Relaxed structures from a DFT study of these cases:
- solid W(C3H6N2)(CO)5 (C3H6N2 has SMILES [C-]1=[NH+]CCN1); molecular crystal, 2 formula units per primitive cell
- gaseous W(C3H6N2)(CO)5 (C3H6N2 has SMILES [C-]1=[NH+]CCN1); 2 formula units per primitive cell

They can include metastable forms, forms that only their symmetry keeps from distorting, and reference structures, such as a clean host or a free molecule. Many lattices were held, and may come from another functional.

The crystal (W(C3H6N2)(CO)5), relaxed in rev-vdW-DF2 with the lattice free:
{"group": "P-1", "cell": {"a": 6.646, "b": 8.62, "c": 10.099, "alpha": 94.07, "beta": 106.77, "gamma": 100.84}, "sites": [["C", "2i", 0.0383, 0.5816, 0.2623], ["C", "2i", 0.0641, 0.2763, 0.3968], ["C", "2i", 0.0902, 0.2596, 0.1228], ["C", "2i", 0.0951, 0.8618, 0.2759], ["C", "2i", 0.2912, 0.9047, 0.8258], ["C", "2i", 0.3032, 0.8166, 0.3634], ["C", "2i", 0.3099, 0.6347, 0.9761], ["C", "2i", 0.3409, 0.622, 0.6933], ["H", "2i", 0.0313, 0.9376, 0.3387], ["H", "2i", 0.1181, 0.9224, 0.1872], ["H", "2i", 0.2109, 0.3074, 0.8278], ["H", "2i", 0.3447, 0.8596, 0.4757], ["H", "2i", 0.3507, 0.5724, 0.3721], ["H", "2i", 0.4423, 0.8609, 0.3278], ["N", "2i", 0.0528, 0.2951, 0.7738], ["N", "2i", 0.2431, 0.6416, 0.3392], ["O", "2i", 0.1735, 0.2418, 0.4985], ["O", "2i", 0.2103, 0.214, 0.0734], ["O", "2i", 0.3888, 0.0368, 0.8441], ["O", "2i", 0.4159, 0.6135, 0.0844], ["O", "2i", 0.4654, 0.5953, 0.6382], ["W", "2i", 0.1268, 0.6771, 0.7871]]}

A free molecule (8 C, 6 H, 2 N, 5 O and 1 W atoms), relaxed in rev-vdW-DF2:
22
pbc="F F F"
H 1.024 1.916 -0.517
H -1.882 -0.86 -0.841
H -0.025 1.825 -2.888
H -0.882 3.038 -1.887
H -2.701 1.531 -1.425
H -2.149 0.694 -2.91
O -2.135 -1.818 2.26
O 0.74 -3.419 -0.827
O 2.182 -2.686 3.452
O 0.711 1.633 3.123
O 3.601 0.013 0.059
C -1.08 -1.496 1.884
C 0.754 -2.52 -0.088
C 1.661 -2.045 2.628
C 0.727 0.696 2.431
C 2.571 -0.34 0.476
C -0.232 0.285 -0.367
N 0.135 1.513 -0.791
N -1.322 -0.052 -1.087
C -0.615 1.976 -1.968
C -1.84 1.047 -1.917
W 0.757 -0.932 1.198
